Relaxed point defects in V8GaC4 (C2/m)

Each is one defect in a periodic cell, named by the atoms that it adds and removes. Nearby atoms may have rearranged, and its site needn't be the most stable one. Unless it was free, the lattice is the bulk crystal's, which may come from another functional.

W in place of one V atom (C20Ga5V39W), relaxed in r2SCAN:
65
Lattice="-5.9116 0 7.3567 -6.8654 7.1544 -0.0112 -6.8654 -7.1544 -0.0112" pbc="T T T"
Ga -6.859 -4.291 -0.006
Ga -6.861 -1.428 -0.004
Ga -13.723 0.002 -0.021
Ga -6.861 1.432 -0.004
Ga -6.859 4.295 -0.006
V -11.369 -1.442 0.536
V -11.369 1.446 0.537
V -4.503 -2.857 0.56
V -4.504 0.002 0.564
V -4.503 2.861 0.56
C -10.135 -2.864 1.207
C -3.272 -1.428 1.224
C -10.115 0.002 1.161
C -3.272 1.433 1.224
C -10.135 2.868 1.207
V -8.89 -4.291 1.831
V -8.881 -1.438 1.826
V -2.022 0.002 1.841
V -8.881 1.442 1.826
V -8.89 4.296 1.831
V -6.531 -2.858 2.466
V -13.405 -1.43 2.464
V -6.531 0.002 2.474
V -13.405 1.434 2.463
V -6.532 2.863 2.466
W -10.977 0.002 3.046
V -10.969 -2.865 3.055
V -4.099 -1.426 3.07
V -4.099 1.431 3.07
V -10.968 2.87 3.056
C -7.594 -4.285 3.384
C -7.588 -1.428 3.385
C -14.465 0.002 3.375
C -7.588 1.432 3.384
C -7.594 4.29 3.384
C -12.042 -4.296 3.949
C -12.042 4.301 3.949
C -12.078 -1.455 4.002
C -5.177 0.002 3.966
C -12.078 1.459 4.002
V -8.671 -2.856 4.275
V -15.54 -1.432 4.261
V -8.663 0.002 4.284
V -15.54 1.436 4.261
V -8.671 2.86 4.275
V -13.111 -2.887 4.87
V -6.234 -1.429 4.88
V -13.131 0.002 4.893
V -6.234 1.434 4.88
V -13.111 2.891 4.87
V -10.744 -4.288 5.504
V -10.738 -1.429 5.518
V -17.608 0.002 5.49
V -10.738 1.433 5.518
V -10.744 4.293 5.504
C -9.491 -2.859 6.124
C -16.358 -1.432 6.103
C -9.484 0.002 6.133
C -16.358 1.436 6.103
C -9.491 2.864 6.124
V -15.126 -2.861 6.771
V -8.258 -1.43 6.79
V -15.123 0.002 6.754
V -8.257 1.435 6.79
V -15.126 2.866 6.771

W in place of one Ga atom (C20Ga4V40W), relaxed in r2SCAN:
65
Lattice="-5.9116 0 7.3567 -6.8654 7.1544 -0.0112 -6.8654 -7.1544 -0.0112" pbc="T T T"
Ga -6.862 -4.348 -0.01
Ga -6.862 -1.436 -0.01
W -13.728 0.002 -0.021
Ga -6.862 1.441 -0.01
Ga -6.862 4.353 -0.01
V -4.515 -2.867 0.561
V -11.379 -1.429 0.559
V -4.507 0.002 0.568
V -11.379 1.433 0.558
V -4.515 2.871 0.562
C -10.136 -2.868 1.218
C -3.27 -1.424 1.214
C -10.133 0.002 1.216
C -3.27 1.428 1.214
C -10.136 2.873 1.218
V -8.891 -4.302 1.821
V -8.894 -1.434 1.832
V -2.005 0.002 1.824
V -8.894 1.438 1.832
V -8.891 4.307 1.821
V -6.531 -2.862 2.47
V -13.396 -1.417 2.467
V -6.537 0.002 2.455
V -13.396 1.422 2.467
V -6.531 2.866 2.471
V -10.97 -2.853 3.062
V -4.105 -1.437 3.068
V -10.954 0.002 3.067
V -4.105 1.441 3.068
V -10.97 2.857 3.062
C -7.593 -4.289 3.382
C -7.597 -1.424 3.373
C -14.468 0.002 3.386
C -7.597 1.429 3.374
C -7.593 4.293 3.382
C -12.042 -4.289 3.955
C -12.037 -1.424 3.962
C -5.166 0.002 3.95
C -12.038 1.429 3.963
C -12.041 4.294 3.955
V -8.665 -2.853 4.275
V -15.529 -1.437 4.269
V -8.68 0.002 4.271
V -15.53 1.441 4.269
V -8.665 2.857 4.275
V -13.104 -2.862 4.867
V -6.239 -1.417 4.87
V -13.098 0.002 4.881
V -6.239 1.421 4.87
V -13.104 2.867 4.867
V -10.743 -4.302 5.516
V -10.741 -1.434 5.505
V -17.629 0.002 5.513
V -10.741 1.439 5.505
V -10.743 4.307 5.516
C -9.499 -2.868 6.119
C -16.365 -1.424 6.123
C -9.503 0.002 6.12
C -16.365 1.428 6.123
C -9.499 2.873 6.12
V -15.12 -2.867 6.776
V -8.256 -1.429 6.778
V -15.128 0.002 6.769
V -8.256 1.433 6.778
V -15.12 2.871 6.776

W in place of one C atom (C19Ga5V40W), relaxed in r2SCAN:
65
Lattice="-5.9116 0 7.3567 -6.8654 7.1544 -0.0112 -6.8654 -7.1544 -0.0112" pbc="T T T"
V -11.66 -2.152 0.501
V -11.659 2.154 0.5
V -4.467 -2.693 0.566
V -4.444 0.002 0.571
V -4.467 2.697 0.566
W -11.292 0.001 0.902
C -10.034 -2.978 1.256
C -3.185 -1.37 1.251
C -3.185 1.374 1.251
C -10.034 2.982 1.256
V -8.832 -4.36 1.841
V -8.923 -1.397 1.801
V -8.923 1.401 1.801
V -8.832 4.363 1.841
V -1.953 0.002 1.896
V -6.492 -2.928 2.413
V -6.498 0.002 2.431
V -6.492 2.933 2.413
V -13.319 -1.357 2.503
V -13.319 1.361 2.503
V -10.937 -2.848 3.054
V -4.064 -1.405 3.1
V -4.064 1.409 3.1
V -10.937 2.853 3.054
C -7.558 -1.444 3.297
V -10.86 0.003 3.276
C -7.558 1.449 3.297
C -7.558 -4.318 3.392
C -7.558 4.323 3.392
C -14.436 0.002 3.468
C -12.018 -4.284 3.918
C -12.019 4.289 3.919
C -12.006 -1.437 4.005
C -5.149 0.002 3.986
C -12.006 1.442 4.005
V -8.62 -2.838 4.26
V -15.524 -1.438 4.325
V -8.55 0.002 4.293
V -15.524 1.443 4.325
V -8.619 2.843 4.26
V -13.08 -2.858 4.842
V -6.229 -1.436 4.847
V -6.229 1.442 4.846
V -13.08 2.862 4.842
V -13.084 0.003 4.957
V -10.72 -4.242 5.482
V -10.72 4.247 5.482
V -10.714 -1.423 5.551
V -17.619 0.002 5.607
V -10.714 1.427 5.551
C -9.451 -2.849 6.111
C -9.45 0.002 6.108
C -9.451 2.853 6.111
C -16.394 -1.41 6.243
C -16.395 1.414 6.241
V -14.968 0.002 6.731
V -15.145 -2.831 6.786
V -8.231 -1.424 6.761
V -8.231 1.428 6.76
V -15.145 2.835 6.786
Ga -12.959 -4.142 7.216
Ga -12.96 4.145 7.216
Ga -12.747 -1.428 7.33
Ga -6.003 0.002 7.331
Ga -12.747 1.433 7.33
